Relaxed structures from a DFT study of pyrrole adsorbed on Co(0001), with a full layer of H in fcc hollows

They can include metastable forms and reference structures, such as a clean host or a free molecule. Learned potentials proposed many of the starting structures, and made any amorphous part.

A slab (C4Co64H21N, net moment 115.7 μB), relaxed in r2SCAN+rVV10 with the first 32 atoms held:
90
Lattice="9.8533 0 0 -4.9267 8.5332 0 0 0 28" pbc="T T F"
Co 0 1.422 5
Co 2.463 1.422 5
Co 4.927 1.422 5
Co 7.39 1.422 5
Co -1.232 3.555 5
Co 1.232 3.555 5
Co 3.695 3.555 5
Co 6.158 3.555 5
Co -2.463 5.689 5
Co 0 5.689 5
Co 2.463 5.689 5
Co 4.927 5.689 5
Co -3.695 7.822 5
Co -1.232 7.822 5
Co 1.232 7.822 5
Co 3.695 7.822 5
Co 1.232 0.711 7.001
Co 3.695 0.711 7.001
Co 6.158 0.711 7.001
Co 8.622 0.711 7.001
Co 0 2.844 7.001
Co 2.463 2.844 7.001
Co 4.927 2.844 7.001
Co 7.39 2.844 7.001
Co -1.232 4.978 7.001
Co 1.232 4.978 7.001
Co 3.695 4.978 7.001
Co 6.158 4.978 7.001
Co -2.463 7.111 7.001
Co 0 7.111 7.001
Co 2.463 7.111 7.001
Co 4.927 7.111 7.001
Co -0.026 1.437 9.052
Co 2.439 1.437 9.051
Co 4.902 1.436 9.053
Co 7.366 1.437 9.054
Co -1.257 3.569 9.054
Co 1.206 3.569 9.054
Co 3.671 3.569 9.053
Co 6.135 3.569 9.053
Co -2.487 5.703 9.053
Co -0.025 5.702 9.053
Co 2.439 5.703 9.056
Co 4.903 5.702 9.053
Co -3.72 7.835 9.051
Co -1.255 7.835 9.053
Co 1.208 7.837 9.053
Co 3.67 7.838 9.054
Co 1.205 0.726 11.024
Co 3.672 0.725 11.031
Co 6.137 0.726 11.035
Co 8.596 0.725 11.039
Co -0.025 2.859 11.039
Co 2.439 2.863 11.03
Co 4.907 2.86 11.035
Co 7.365 2.859 11.038
Co -1.255 4.988 11.034
Co 1.208 4.992 11.04
Co 3.674 4.99 11.04
Co 6.134 4.986 11.035
Co -2.487 7.124 11.031
Co -0.017 7.121 11.03
Co 2.439 7.125 11.041
Co 4.898 7.122 11.03
H 2.437 0.014 11.934
H 4.913 0.005 11.944
H 3.679 2.156 11.944
H -1.243 6.409 11.944
H 6.13 6.402 11.944
H 7.37 0.013 11.968
H 9.83 0.009 11.951
H 1.212 2.148 11.952
H 6.131 2.142 11.968
H 8.605 2.143 11.969
H -0.022 4.277 11.967
H 2.444 4.278 11.967
H 4.908 4.277 11.969
H 7.369 4.287 11.968
H 1.212 6.411 11.969
H 3.675 6.41 11.967
H 0.667 1.024 14.421
N 1.531 0.524 14.54
C 2.77 1.101 14.594
H 2.887 2.172 14.56
H 5.704 7.061 14.556
C -3.28 7.695 14.591
C 3.697 0.088 14.692
C -1.939 7.394 14.691
H 4.766 0.219 14.758
H -1.521 6.403 14.756

A slab (C4Co64H21N, net moment 115.7 μB), relaxed in r2SCAN+rVV10 with the first 32 atoms held:
90
Lattice="9.8533 0 0 -4.9267 8.5332 0 0 0 28" pbc="T T F"
Co 0 1.422 5
Co 2.463 1.422 5
Co 4.927 1.422 5
Co 7.39 1.422 5
Co -1.232 3.555 5
Co 1.232 3.555 5
Co 3.695 3.555 5
Co 6.158 3.555 5
Co -2.463 5.689 5
Co 0 5.689 5
Co 2.463 5.689 5
Co 4.927 5.689 5
Co -3.695 7.822 5
Co -1.232 7.822 5
Co 1.232 7.822 5
Co 3.695 7.822 5
Co 1.232 0.711 7.001
Co 3.695 0.711 7.001
Co 6.158 0.711 7.001
Co 8.622 0.711 7.001
Co 0 2.844 7.001
Co 2.463 2.844 7.001
Co 4.927 2.844 7.001
Co 7.39 2.844 7.001
Co -1.232 4.978 7.001
Co 1.232 4.978 7.001
Co 3.695 4.978 7.001
Co 6.158 4.978 7.001
Co -2.463 7.111 7.001
Co 0 7.111 7.001
Co 2.463 7.111 7.001
Co 4.927 7.111 7.001
Co -0.025 1.436 9.052
Co 2.438 1.437 9.052
Co 4.903 1.437 9.052
Co 7.365 1.437 9.054
Co -1.257 3.569 9.053
Co 1.206 3.57 9.053
Co 3.672 3.57 9.055
Co 6.133 3.569 9.054
Co -2.488 5.702 9.052
Co -0.025 5.702 9.053
Co 2.439 5.703 9.056
Co 4.902 5.703 9.054
Co -3.72 7.836 9.053
Co -1.255 7.835 9.051
Co 1.208 7.838 9.054
Co 3.67 7.837 9.053
Co 1.208 0.725 11.031
Co 3.672 0.727 11.026
Co 6.136 0.725 11.037
Co 8.593 0.728 11.034
Co -0.029 2.861 11.034
Co 2.442 2.864 11.031
Co 4.903 2.859 11.041
Co 7.367 2.86 11.037
Co -1.254 4.987 11.034
Co 1.207 4.991 11.04
Co 3.672 4.992 11.04
Co 6.134 4.989 11.036
Co -2.487 7.124 11.03
Co -0.018 7.123 11.029
Co 2.441 7.125 11.042
Co 4.898 7.121 11.03
H 2.447 0.014 11.935
H 4.906 0.011 11.949
H 9.824 0.011 11.941
H 1.209 2.156 11.941
H -1.243 6.403 11.941
H 6.13 6.408 11.947
H 7.369 0.013 11.968
H 3.672 2.149 11.957
H 6.134 2.145 11.968
H 8.607 2.142 11.968
H -0.021 4.278 11.968
H 2.441 4.278 11.967
H 4.908 4.277 11.969
H 7.37 4.287 11.966
H 1.212 6.411 11.967
H 3.674 6.412 11.969
H 3.826 1.431 14.467
N 3.135 0.708 14.569
C 1.784 0.915 14.612
H 1.372 1.911 14.596
H -0.51 7.534 14.562
C -1.523 7.9 14.598
H -2.851 6.165 14.719
C -2.727 7.235 14.675
H 5.039 8.043 14.738
C -3.751 8.215 14.686

A slab (C4Co64H21N, net moment 115.7 μB), relaxed in r2SCAN+rVV10 with the first 32 atoms held:
90
Lattice="9.8533 0 0 -4.9267 8.5332 0 0 0 28" pbc="T T F"
Co 0 1.422 5
Co 2.463 1.422 5
Co 4.927 1.422 5
Co 7.39 1.422 5
Co -1.232 3.555 5
Co 1.232 3.555 5
Co 3.695 3.555 5
Co 6.158 3.555 5
Co -2.463 5.689 5
Co 0 5.689 5
Co 2.463 5.689 5
Co 4.927 5.689 5
Co -3.695 7.822 5
Co -1.232 7.822 5
Co 1.232 7.822 5
Co 3.695 7.822 5
Co 1.232 0.711 7.001
Co 3.695 0.711 7.001
Co 6.158 0.711 7.001
Co 8.622 0.711 7.001
Co 0 2.844 7.001
Co 2.463 2.844 7.001
Co 4.927 2.844 7.001
Co 7.39 2.844 7.001
Co -1.232 4.978 7.001
Co 1.232 4.978 7.001
Co 3.695 4.978 7.001
Co 6.158 4.978 7.001
Co -2.463 7.111 7.001
Co 0 7.111 7.001
Co 2.463 7.111 7.001
Co 4.927 7.111 7.001
Co -0.026 1.438 9.054
Co 2.436 1.438 9.054
Co 4.9 1.438 9.053
Co 7.366 1.439 9.054
Co -1.257 3.572 9.054
Co 1.206 3.571 9.052
Co 3.669 3.57 9.053
Co 6.133 3.571 9.056
Co -2.489 5.706 9.054
Co -0.026 5.705 9.052
Co 2.439 5.704 9.052
Co 4.903 5.706 9.054
Co -3.721 7.839 9.054
Co -1.258 7.838 9.052
Co 1.206 7.839 9.051
Co 3.67 7.838 9.053
Co 1.208 0.728 11.038
Co 3.667 0.73 11.034
Co 6.138 0.733 11.03
Co 8.598 0.726 11.038
Co -0.025 2.856 11.035
Co 2.441 2.857 11.034
Co 4.901 2.859 11.04
Co 7.368 2.862 11.041
Co -1.261 4.991 11.033
Co 1.208 4.993 11.028
Co 3.678 4.992 11.029
Co 6.137 4.993 11.041
Co -2.492 7.13 11.035
Co -0.024 7.129 11.026
Co 2.44 7.128 11.029
Co 4.902 7.127 11.037
H 4.906 0.025 11.94
H -0.028 4.276 11.945
H 2.453 4.277 11.943
H -1.258 6.413 11.944
H 1.208 6.414 11.935
H 2.447 0.01 11.968
H 7.368 0.018 11.954
H 9.829 0.013 11.966
H 3.673 2.146 11.968
H 6.138 2.148 11.966
H 8.602 2.144 11.968
H 1.21 2.156 11.968
H 4.907 4.28 11.966
H 7.373 4.283 11.976
H 3.677 6.411 11.952
H 6.136 6.415 11.966
H -0.947 5.344 14.411
N -0.047 5.772 14.543
H 1.171 4.02 14.551
C 1.14 5.096 14.59
C 0.178 7.12 14.598
H -0.638 7.823 14.567
C 2.148 6.031 14.698
C 1.54 7.31 14.703
H 3.202 5.814 14.76
H 2.037 8.264 14.772

A slab (C4Co64H21N, net moment 115.7 μB), relaxed in r2SCAN+rVV10 with the first 32 atoms held:
90
Lattice="9.8533 0 0 -4.9267 8.5332 0 0 0 28" pbc="T T F"
Co 0 1.422 5
Co 2.463 1.422 5
Co 4.927 1.422 5
Co 7.39 1.422 5
Co -1.232 3.555 5
Co 1.232 3.555 5
Co 3.695 3.555 5
Co 6.158 3.555 5
Co -2.463 5.689 5
Co 0 5.689 5
Co 2.463 5.689 5
Co 4.927 5.689 5
Co -3.695 7.822 5
Co -1.232 7.822 5
Co 1.232 7.822 5
Co 3.695 7.822 5
Co 1.232 0.711 7.001
Co 3.695 0.711 7.001
Co 6.158 0.711 7.001
Co 8.622 0.711 7.001
Co 0 2.844 7.001
Co 2.463 2.844 7.001
Co 4.927 2.844 7.001
Co 7.39 2.844 7.001
Co -1.232 4.978 7.001
Co 1.232 4.978 7.001
Co 3.695 4.978 7.001
Co 6.158 4.978 7.001
Co -2.463 7.111 7.001
Co 0 7.111 7.001
Co 2.463 7.111 7.001
Co 4.927 7.111 7.001
Co -0.024 1.436 9.05
Co 2.44 1.436 9.052
Co 4.902 1.437 9.054
Co 7.364 1.437 9.051
Co -1.257 3.57 9.052
Co 1.207 3.571 9.052
Co 3.672 3.571 9.054
Co 6.132 3.571 9.054
Co -2.489 5.703 9.054
Co -0.025 5.702 9.053
Co 2.439 5.703 9.056
Co 4.902 5.701 9.054
Co -3.72 7.835 9.053
Co -1.256 7.836 9.053
Co 1.208 7.836 9.055
Co 3.67 7.835 9.052
Co 1.211 0.724 11.028
Co 3.672 0.726 11.036
Co 6.135 0.726 11.039
Co 8.592 0.723 11.021
Co -0.025 2.861 11.025
Co 2.445 2.863 11.032
Co 4.902 2.854 11.039
Co 7.36 2.862 11.031
Co -1.259 4.993 11.035
Co 1.211 4.992 11.037
Co 3.666 4.993 11.041
Co 6.138 4.994 11.039
Co -2.487 7.125 11.037
Co -0.023 7.123 11.036
Co 2.441 7.125 11.044
Co 4.901 7.117 11.032
H 9.827 0.01 11.929
H 1.213 2.15 11.931
H 8.598 2.14 11.934
H -0.022 4.291 11.949
H 2.455 0.007 11.957
H 4.906 0.014 11.961
H 7.364 0.011 11.966
H 3.67 2.141 11.966
H 6.139 2.143 11.968
H 2.437 4.275 11.973
H 4.905 4.278 11.958
H 7.375 4.276 11.969
H -1.254 6.411 11.964
H 1.213 6.411 11.967
H 3.674 6.416 11.975
H 6.138 6.419 11.968
H 8.413 0.057 14.439
H -3.922 8.064 14.55
C 0.611 0.532 14.593
N 9.117 0.765 14.558
C -0.981 2.109 14.615
H 7.866 2.494 14.59
C 1.242 1.753 14.691
H 2.308 1.907 14.741
C 0.235 2.751 14.704
H 0.379 3.817 14.769

A slab (C4Co64H21N, net moment 98.7 μB), relaxed in rev-vdW-DF2 with the first 32 atoms held:
90
Lattice="9.8918 0 0 -4.9459 8.5665 0 0 0 28.1092" pbc="T T F"
Co 0 1.428 5.019
Co 2.473 1.428 5.019
Co 4.946 1.428 5.019
Co 7.419 1.428 5.019
Co -1.237 3.569 5.019
Co 1.237 3.569 5.019
Co 3.709 3.569 5.019
Co 6.182 3.569 5.019
Co -2.473 5.711 5.019
Co 0 5.711 5.019
Co 2.473 5.711 5.019
Co 4.946 5.711 5.019
Co -3.709 7.853 5.019
Co -1.237 7.853 5.019
Co 1.237 7.853 5.019
Co 3.709 7.853 5.019
Co 1.237 0.714 7.028
Co 3.709 0.714 7.028
Co 6.182 0.714 7.028
Co 8.656 0.714 7.028
Co 0 2.855 7.028
Co 2.473 2.855 7.028
Co 4.946 2.855 7.028
Co 7.419 2.855 7.028
Co -1.237 4.997 7.028
Co 1.237 4.997 7.028
Co 3.709 4.997 7.028
Co 6.182 4.997 7.028
Co -2.473 7.139 7.028
Co 0 7.139 7.028
Co 2.473 7.139 7.028
Co 4.946 7.139 7.028
Co -0.002 1.429 9.047
Co 2.472 1.429 9.048
Co 4.946 1.428 9.047
Co 7.418 1.429 9.047
Co -1.238 3.569 9.048
Co 1.235 3.57 9.048
Co 3.708 3.57 9.047
Co 6.182 3.569 9.046
Co -2.474 5.71 9.047
Co -0.001 5.711 9.048
Co 2.472 5.711 9.05
Co 4.945 5.711 9.048
Co -3.711 7.853 9.047
Co -1.238 7.853 9.049
Co 1.236 7.853 9.048
Co 3.708 7.854 9.048
Co 1.235 0.714 11.024
Co 3.708 0.714 11.03
Co 6.181 0.714 11.028
Co 8.653 0.714 11.031
Co -0.002 2.856 11.032
Co 2.472 2.858 11.028
Co 4.945 2.857 11.028
Co 7.415 2.857 11.031
Co -1.238 4.998 11.028
Co 1.234 4.998 11.032
Co 3.708 4.997 11.031
Co 6.18 4.996 11.028
Co -2.476 7.137 11.027
Co 0 7.138 11.027
Co 2.47 7.14 11.032
Co 4.942 7.138 11.026
H 2.467 0.002 11.938
H 4.946 0.001 11.945
H 9.887 0.002 11.946
H 1.234 2.146 11.948
H 3.704 2.152 11.946
H -1.238 6.424 11.945
H 6.171 6.42 11.945
H 7.413 0.004 11.955
H 6.173 2.142 11.954
H 8.651 2.143 11.955
H -0.008 4.286 11.955
H 2.469 4.283 11.954
H 4.943 4.285 11.954
H 7.413 4.291 11.954
H 1.231 6.428 11.955
H 3.705 6.427 11.954
H 1.403 1.472 14.496
N 2.019 0.673 14.601
C 3.391 0.737 14.634
H 3.911 1.688 14.612
H -4.39 7.669 14.6
C -3.338 7.93 14.631
H -2.193 6.052 14.742
C -2.204 7.138 14.7
H -0.033 7.717 14.749
C -1.079 8.005 14.705

A slab (C4Co64H21N, net moment 100.6 μB), relaxed in vdW-DF2 with the first 32 atoms held:
90
Lattice="10.2031 0 0 -5.1016 8.8362 0 0 0 28.994" pbc="T T F"
Co 0 1.472 5.178
Co 2.55 1.472 5.178
Co 5.102 1.472 5.178
Co 7.652 1.472 5.178
Co -1.276 3.681 5.178
Co 1.276 3.681 5.178
Co 3.826 3.681 5.178
Co 6.377 3.681 5.178
Co -2.55 5.891 5.178
Co 0 5.891 5.178
Co 2.55 5.891 5.178
Co 5.102 5.891 5.178
Co -3.826 8.1 5.178
Co -1.276 8.1 5.178
Co 1.276 8.1 5.178
Co 3.826 8.1 5.178
Co 1.276 0.736 7.25
Co 3.826 0.736 7.25
Co 6.377 0.736 7.25
Co 8.928 0.736 7.25
Co 0 2.945 7.25
Co 2.55 2.945 7.25
Co 5.102 2.945 7.25
Co 7.652 2.945 7.25
Co -1.276 5.155 7.25
Co 1.276 5.155 7.25
Co 3.826 5.155 7.25
Co 6.377 5.155 7.25
Co -2.55 7.363 7.25
Co 0 7.363 7.25
Co 2.55 7.363 7.25
Co 5.102 7.363 7.25
Co -0.004 1.474 9.332
Co 2.548 1.475 9.331
Co 5.1 1.474 9.332
Co 7.651 1.474 9.334
Co -1.278 3.682 9.333
Co 1.272 3.683 9.333
Co 3.824 3.683 9.333
Co 6.375 3.682 9.332
Co -2.553 5.89 9.331
Co -0.002 5.891 9.332
Co 2.548 5.892 9.335
Co 5.099 5.892 9.333
Co -3.83 8.101 9.331
Co -1.277 8.101 9.332
Co 1.274 8.101 9.333
Co 3.823 8.101 9.333
Co 1.27 0.739 11.373
Co 3.824 0.74 11.374
Co 6.374 0.738 11.379
Co 8.924 0.738 11.383
Co -0.003 2.947 11.382
Co 2.547 2.949 11.378
Co 5.099 2.949 11.379
Co 7.647 2.948 11.381
Co -1.279 5.155 11.378
Co 1.271 5.157 11.382
Co 3.823 5.156 11.381
Co 6.372 5.154 11.378
Co -2.555 7.362 11.372
Co -0.002 7.364 11.376
Co 2.546 7.366 11.382
Co 5.096 7.365 11.378
H 2.541 0.004 12.248
H 5.096 0.003 12.262
H 7.644 0.005 12.276
H 10.198 0.002 12.275
H 1.27 2.211 12.272
H 3.82 2.22 12.264
H 6.366 2.211 12.274
H 8.92 2.213 12.274
H -0.009 4.423 12.276
H 2.543 4.421 12.274
H 5.095 4.422 12.275
H 7.644 4.426 12.274
H -1.281 6.63 12.26
H 1.267 6.631 12.275
H 3.82 6.631 12.274
H 6.364 6.628 12.264
H 1.027 0.423 14.973
N 1.966 0.075 15.088
C 3.105 0.861 15.136
H 3.043 1.935 15.098
H -3.53 6.799 15.11
C -2.783 7.573 15.141
C 4.196 0.011 15.235
C -1.402 7.508 15.239
H 5.227 0.317 15.296
H -0.819 6.604 15.303
